Relaxed crystal structures

WSb2O6 (P-1), relaxed in r2SCAN:
{"group": "P-1", "cell": {"a": 7.471, "b": 7.501, "c": 10.252, "alpha": 70.81, "beta": 71.17, "gamma": 83.31}, "sites": [["W", "2i", 0.2277, 0.2714, 0.0107], ["W", "2i", 0.2681, 0.7734, -0.0002], ["Sb", "2i", 0.0683, 0.1255, 0.671], ["Sb", "2i", 0.1279, 0.5683, 0.6682], ["Sb", "2i", 0.3787, 0.9235, 0.3335], ["Sb", "2i", 0.425, 0.374, 0.3319], ["O", "2i", 0.0246, 0.7439, 0.9432], ["O", "2i", 0.0895, 0.7337, 0.1866], ["O", "2i", 0.1241, 0.8023, 0.434], ["O", "2i", 0.1942, 0.3774, 0.5635], ["O", "2i", 0.2424, 0.0895, 0.1852], ["O", "2i", 0.2504, 0.4747, 0.0599], ["O", "2i", 0.2453, 0.0253, 0.9435], ["O", "2i", 0.2659, 0.4031, 0.813], ["O", "2i", 0.3079, 0.1173, 0.4354], ["O", "2i", 0.3833, 0.69, 0.5626], ["O", "2i", 0.4011, 0.7576, 0.8147], ["O", "2i", 0.4749, 0.7541, 0.0577]]}

MgAs2O6 (P-31m), relaxed in r2SCAN:
{"group": "P-31m", "cell": {"a": 4.772, "c": 4.546}, "sites": [["Mg", "1a", 0, 0, 0], ["As", "2d", "1/3", "2/3", 0.5], ["O", "6k", 0.3631, 0, 0.2774]]}
